Relaxed structures from a DFT study of the reaction SiH2I2(g) → SiH2I* + I* (dissociative adsorption) at the two atoms of one dimer (bare Ge and bare Ge) on otherwise H-covered Ge(001)-2×1

They can include metastable forms and reference structures, such as a clean host or a free molecule. Learned potentials proposed many of the starting structures, and made any amorphous part.

A slab (Ge112H48I2Si), relaxed in r2SCAN+rVV10 with the first 64 atoms held:
163
Lattice="16.001 0 0 0 16.001 0 0 0 27.5" pbc="T T F"
H 2 0.829 6
H 6 0.829 6
H 10.001 0.829 6
H 14.001 0.829 6
H 2 3.171 6
H 6 3.171 6
H 10.001 3.171 6
H 14.001 3.171 6
H 2 4.829 6
H 6 4.829 6
H 10.001 4.829 6
H 14.001 4.829 6
H 2 7.171 6
H 6 7.171 6
H 10.001 7.171 6
H 14.001 7.171 6
H 2 8.83 6
H 6 8.83 6
H 10.001 8.83 6
H 14.001 8.83 6
H 2 11.172 6
H 6 11.172 6
H 10.001 11.172 6
H 14.001 11.172 6
H 2 12.83 6
H 6 12.83 6
H 10.001 12.83 6
H 14.001 12.83 6
H 2 15.172 6
H 6 15.172 6
H 10.001 15.172 6
H 14.001 15.172 6
Ge 2 2 7
Ge 6 2 7
Ge 10.001 2 7
Ge 14.001 2 7
Ge 2 6 7
Ge 6 6 7
Ge 10.001 6 7
Ge 14.001 6 7
Ge 2 10.001 7
Ge 6 10.001 7
Ge 10.001 10.001 7
Ge 14.001 10.001 7
Ge 2 14.001 7
Ge 6 14.001 7
Ge 10.001 14.001 7
Ge 14.001 14.001 7
Ge 0 2 8.414
Ge 4 2 8.414
Ge 8.001 2 8.414
Ge 12.001 2 8.414
Ge 0 6 8.414
Ge 4 6 8.414
Ge 8.001 6 8.414
Ge 12.001 6 8.414
Ge 0 10.001 8.414
Ge 4 10.001 8.414
Ge 8.001 10.001 8.414
Ge 12.001 10.001 8.414
Ge 0 14.001 8.414
Ge 4 14.001 8.414
Ge 8.001 14.001 8.414
Ge 12.001 14.001 8.414
Ge 4.034 0 9.823
Ge 7.971 0 9.822
Ge 12.036 0 9.817
Ge 15.973 0 9.817
Ge 4.029 4.001 9.823
Ge 7.968 4.002 9.825
Ge 12.03 4.001 9.821
Ge 15.965 4.002 9.823
Ge 4.029 8 9.824
Ge 7.971 8 9.824
Ge 12.036 8.001 9.823
Ge 15.968 8.001 9.822
Ge 4.029 12 9.823
Ge 7.968 11.999 9.826
Ge 12.031 12 9.821
Ge 15.966 12 9.823
Ge 2.001 0 11.146
Ge 10.006 0 11.141
Ge 1.997 4.001 11.148
Ge 10.002 8.001 11.15
Ge 1.998 12 11.148
Ge 10 3.999 11.151
Ge 1.999 8 11.152
Ge 10 12.001 11.152
Ge 6.003 0 11.323
Ge 14.006 0 11.309
Ge 5.997 3.999 11.323
Ge 13.996 4.006 11.321
Ge 6.001 8 11.321
Ge 14.005 8.001 11.322
Ge 5.997 12.002 11.323
Ge 13.997 11.996 11.321
Ge 1.999 1.999 12.508
Ge 10.01 1.996 12.506
Ge 1.997 5.999 12.515
Ge 10.039 6.005 12.521
Ge 1.997 10.002 12.515
Ge 10.039 9.996 12.523
Ge 1.999 14.002 12.508
Ge 10.011 14.006 12.506
Ge 6.003 2.001 12.788
Ge 14.002 1.996 12.767
Ge 5.985 6.003 12.787
Ge 13.975 6.002 12.785
Ge 5.985 9.997 12.787
Ge 13.975 9.999 12.785
Ge 6.003 14 12.788
Ge 14.002 14.005 12.767
Ge 0.113 1.998 14.062
Ge 3.879 2 14.07
Ge 8.13 1.998 14.065
Ge 11.895 2.004 14.062
Ge 0.098 5.996 14.054
Ge 3.869 6 14.093
Ge 8.112 5.96 14.072
Ge 11.889 6.107 14.126
Ge 11.889 9.894 14.127
Ge 0.098 10.006 14.054
Ge 3.87 10.001 14.093
Ge 8.112 10.042 14.073
Ge 0.113 14.003 14.062
Ge 3.879 14.001 14.07
Ge 8.131 14.003 14.065
Ge 11.895 13.997 14.062
Ge 9.099 8.001 15.026
Ge 0.747 0 15.325
Ge 3.242 0 15.33
Ge 8.768 0 15.328
Ge 11.265 0 15.323
Ge 0.733 4 15.322
Ge 3.227 3.99 15.337
Ge 8.817 3.977 15.331
Ge 11.307 4.029 15.301
Ge 0.701 8.001 15.315
Ge 3.187 8.001 15.336
Ge 0.734 12.001 15.322
Ge 3.227 12.011 15.336
Ge 8.817 12.024 15.331
Ge 11.307 11.972 15.301
H 6.033 7.994 15.716
Ge 11.517 8.001 15.76
H 0.21 -0.001 16.767
H 3.777 0 16.772
H 8.23 -0.001 16.77
H 11.798 0.001 16.767
H 0.197 3.998 16.764
H 3.745 3.975 16.784
H 8.278 3.974 16.769
H 11.803 3.986 16.758
H 0.171 7.999 16.759
H 3.679 8.001 16.796
H 0.198 12.002 16.764
H 3.744 12.028 16.784
H 8.278 12.029 16.769
H 11.804 12.016 16.758
H 8.183 7.997 16.88
Si 6.671 7.998 17.045
I 6.1 5.97 18.243
I 6.101 10.033 18.233

A slab (Ge112H48I2Si), relaxed in r2SCAN+rVV10 with the first 64 atoms held:
163
Lattice="16.001 0 0 0 16.001 0 0 0 27.5" pbc="T T F"
H 2 0.829 6
H 6 0.829 6
H 10.001 0.829 6
H 14.001 0.829 6
H 2 3.171 6
H 6 3.171 6
H 10.001 3.171 6
H 14.001 3.171 6
H 2 4.829 6
H 6 4.829 6
H 10.001 4.829 6
H 14.001 4.829 6
H 2 7.171 6
H 6 7.171 6
H 10.001 7.171 6
H 14.001 7.171 6
H 2 8.83 6
H 6 8.83 6
H 10.001 8.83 6
H 14.001 8.83 6
H 2 11.172 6
H 6 11.172 6
H 10.001 11.172 6
H 14.001 11.172 6
H 2 12.83 6
H 6 12.83 6
H 10.001 12.83 6
H 14.001 12.83 6
H 2 15.172 6
H 6 15.172 6
H 10.001 15.172 6
H 14.001 15.172 6
Ge 2 2 7
Ge 6 2 7
Ge 10.001 2 7
Ge 14.001 2 7
Ge 2 6 7
Ge 6 6 7
Ge 10.001 6 7
Ge 14.001 6 7
Ge 2 10.001 7
Ge 6 10.001 7
Ge 10.001 10.001 7
Ge 14.001 10.001 7
Ge 2 14.001 7
Ge 6 14.001 7
Ge 10.001 14.001 7
Ge 14.001 14.001 7
Ge 0 2 8.414
Ge 4 2 8.414
Ge 8.001 2 8.414
Ge 12.001 2 8.414
Ge 0 6 8.414
Ge 4 6 8.414
Ge 8.001 6 8.414
Ge 12.001 6 8.414
Ge 0 10.001 8.414
Ge 4 10.001 8.414
Ge 8.001 10.001 8.414
Ge 12.001 10.001 8.414
Ge 0 14.001 8.414
Ge 4 14.001 8.414
Ge 8.001 14.001 8.414
Ge 12.001 14.001 8.414
Ge 4.032 0 9.823
Ge 7.972 0 9.822
Ge 12.036 -0.001 9.821
Ge 15.97 0 9.821
Ge 4.027 4 9.821
Ge 7.972 4.002 9.825
Ge 12.031 4.002 9.827
Ge 15.962 4.002 9.825
Ge 4.027 8 9.82
Ge 7.974 8 9.819
Ge 12.04 7.999 9.823
Ge 15.965 8 9.823
Ge 4.028 12.002 9.82
Ge 7.973 12 9.823
Ge 12.036 12.001 9.823
Ge 15.962 12 9.824
Ge 2 0 11.148
Ge 1.996 4 11.148
Ge 1.997 8.001 11.148
Ge 10.005 8 11.143
Ge 1.996 12.003 11.145
Ge 10.005 15.998 11.146
Ge 9.999 4.005 11.161
Ge 10.005 12.002 11.151
Ge 5.998 3.994 11.314
Ge 13.996 4.011 11.332
Ge 6.001 7.999 11.308
Ge 14.005 8.001 11.33
Ge 5.999 12.008 11.311
Ge 13.998 11.99 11.331
Ge 6.003 15.999 11.319
Ge 14.004 15.999 11.319
Ge 1.998 2 12.511
Ge 10.01 1.995 12.509
Ge 1.992 6 12.512
Ge 10.038 6.016 12.53
Ge 1.994 10.003 12.507
Ge 10.049 9.993 12.512
Ge 2 14.001 12.512
Ge 10.007 14.001 12.514
Ge 6.002 1.998 12.781
Ge 14.001 1.999 12.777
Ge 5.986 6 12.768
Ge 13.973 6.009 12.805
Ge 5.99 10.001 12.76
Ge 13.974 9.994 12.804
Ge 6.003 14 12.784
Ge 14 13.999 12.78
Ge 8.115 10.031 14.029
Ge 0.116 1.999 14.07
Ge 3.882 1.997 14.068
Ge 8.124 1.988 14.062
Ge 11.89 2.004 14.072
Ge 0.108 6.004 14.07
Ge 3.878 6 14.07
Ge 8.1 5.97 14.063
Ge 11.877 6.123 14.146
Ge 11.878 9.881 14.141
Ge 0.111 10 14.067
Ge 3.882 10.008 14.058
Ge 0.117 13.999 14.071
Ge 3.883 14.001 14.07
Ge 8.123 13.998 14.072
Ge 11.888 13.99 14.076
Ge 9.012 8.007 15.086
Ge 0.752 -0.001 15.331
Ge 3.247 -0.001 15.332
Ge 0.745 4.003 15.33
Ge 3.24 3.996 15.328
Ge 8.802 3.982 15.31
Ge 11.296 4.034 15.306
Ge 0.754 8.003 15.331
Ge 3.249 8.011 15.315
Ge 0.752 11.997 15.33
Ge 3.248 12.001 15.33
Ge 8.788 11.997 15.321
Ge 11.285 11.961 15.311
Ge 8.762 15.997 15.334
Ge 11.259 15.999 15.331
Ge 11.474 8.004 15.79
H 5.858 5.761 16.581
H 8.251 3.982 16.75
H 0.22 -0.001 16.775
H 3.785 0.002 16.774
H 8.222 0 16.775
H 11.786 0.001 16.777
H 0.221 3.998 16.777
H 3.777 3.991 16.774
H 11.772 3.985 16.77
H 0.236 8.002 16.78
H 3.801 8.032 16.753
H 0.223 11.999 16.775
H 3.791 11.993 16.77
H 8.22 11.958 16.754
H 11.772 12.008 16.771
I 7.472 8.337 17.638
Si 6.315 6.156 17.929
H 7.301 5.238 18.524
I 4.448 6.397 19.454

A slab (Ge112H48I2Si), relaxed in r2SCAN+rVV10 with the first 64 atoms held:
163
Lattice="16.001 0 0 0 16.001 0 0 0 27.5" pbc="T T F"
H 2 0.829 6
H 6 0.829 6
H 10.001 0.829 6
H 14.001 0.829 6
H 2 3.171 6
H 6 3.171 6
H 10.001 3.171 6
H 14.001 3.171 6
H 2 4.829 6
H 6 4.829 6
H 10.001 4.829 6
H 14.001 4.829 6
H 2 7.171 6
H 6 7.171 6
H 10.001 7.171 6
H 14.001 7.171 6
H 2 8.83 6
H 6 8.83 6
H 10.001 8.83 6
H 14.001 8.83 6
H 2 11.172 6
H 6 11.172 6
H 10.001 11.172 6
H 14.001 11.172 6
H 2 12.83 6
H 6 12.83 6
H 10.001 12.83 6
H 14.001 12.83 6
H 2 15.172 6
H 6 15.172 6
H 10.001 15.172 6
H 14.001 15.172 6
Ge 2 2 7
Ge 6 2 7
Ge 10.001 2 7
Ge 14.001 2 7
Ge 2 6 7
Ge 6 6 7
Ge 10.001 6 7
Ge 14.001 6 7
Ge 2 10.001 7
Ge 6 10.001 7
Ge 10.001 10.001 7
Ge 14.001 10.001 7
Ge 2 14.001 7
Ge 6 14.001 7
Ge 10.001 14.001 7
Ge 14.001 14.001 7
Ge 0 2 8.414
Ge 4 2 8.414
Ge 8.001 2 8.414
Ge 12.001 2 8.414
Ge 0 6 8.414
Ge 4 6 8.414
Ge 8.001 6 8.414
Ge 12.001 6 8.414
Ge 0 10.001 8.414
Ge 4 10.001 8.414
Ge 8.001 10.001 8.414
Ge 12.001 10.001 8.414
Ge 0 14.001 8.414
Ge 4 14.001 8.414
Ge 8.001 14.001 8.414
Ge 12.001 14.001 8.414
Ge 4.034 0 9.825
Ge 7.972 0 9.824
Ge 12.034 0 9.822
Ge 15.971 0 9.822
Ge 4.033 4.001 9.823
Ge 7.971 4.002 9.826
Ge 12.027 4 9.823
Ge 15.966 3.999 9.819
Ge 4.03 8 9.822
Ge 7.974 8 9.821
Ge 12.035 8 9.823
Ge 15.964 8 9.819
Ge 4.032 12.001 9.823
Ge 7.971 11.999 9.826
Ge 12.027 12 9.823
Ge 15.964 12.003 9.818
Ge 1.998 3.996 11.143
Ge 1.996 8 11.143
Ge 1.996 12.007 11.14
Ge 2.002 0 11.15
Ge 10.004 0 11.15
Ge 9.999 4.003 11.161
Ge 10.001 8 11.15
Ge 9.999 11.998 11.16
Ge 6.004 0 11.326
Ge 14.004 -0.001 11.318
Ge 6.002 3.998 11.324
Ge 13.998 3.999 11.313
Ge 6.004 8 11.315
Ge 14.004 8 11.321
Ge 6.002 12.003 11.324
Ge 13.997 12.002 11.314
Ge 2.001 2.001 12.513
Ge 10.007 1.999 12.516
Ge 1.99 5.997 12.502
Ge 10.033 6.012 12.531
Ge 1.986 10.007 12.498
Ge 10.035 9.988 12.529
Ge 2.001 14 12.514
Ge 10.007 14.002 12.515
Ge 6.006 2.001 12.792
Ge 13.998 1.999 12.775
Ge 5.999 6.007 12.783
Ge 13.972 5.991 12.771
Ge 5.998 9.994 12.782
Ge 13.972 10.009 12.771
Ge 6.006 14 12.791
Ge 13.998 14.001 12.776
Ge 0.093 5.987 14.043
Ge 0.092 10.015 14.043
Ge 0.114 1.999 14.066
Ge 3.882 2 14.074
Ge 8.129 2 14.079
Ge 11.89 2.008 14.075
Ge 3.873 5.992 14.066
Ge 8.115 5.976 14.09
Ge 11.898 6.107 14.116
Ge 11.897 9.893 14.116
Ge 3.868 10.011 14.057
Ge 8.116 10.025 14.085
Ge 0.114 14.001 14.068
Ge 3.883 13.999 14.076
Ge 8.128 14 14.078
Ge 11.889 13.992 14.075
Ge 9.076 8.002 15.118
Ge 0.748 0 15.33
Ge 3.244 0 15.335
Ge 8.767 -0.001 15.338
Ge 11.263 -0.001 15.331
Ge 0.739 4.004 15.326
Ge 3.234 3.999 15.335
Ge 8.801 3.99 15.342
Ge 11.298 4.04 15.308
Ge 0.682 8 15.291
Ge 3.164 8.004 15.267
Ge 0.741 11.997 15.327
Ge 3.237 11.999 15.336
Ge 8.799 12.009 15.34
Ge 11.297 11.96 15.308
Ge 11.554 7.999 15.732
H 5.834 9.16 16.444
H 0.19 8.001 16.749
H 3.638 8.017 16.746
H 0.213 0 16.772
H 3.778 0.001 16.778
H 8.231 -0.002 16.781
H 11.794 0 16.775
H 0.204 4.008 16.768
H 3.771 4.013 16.779
H 8.247 4.005 16.779
H 11.799 4 16.764
H 0.205 11.99 16.769
H 3.778 11.981 16.778
H 8.242 11.991 16.776
H 11.798 12.001 16.764
H 5.669 6.722 16.969
Si 5.947 8.088 17.452
I 8.409 8.042 17.916
I 4.815 8.625 19.529
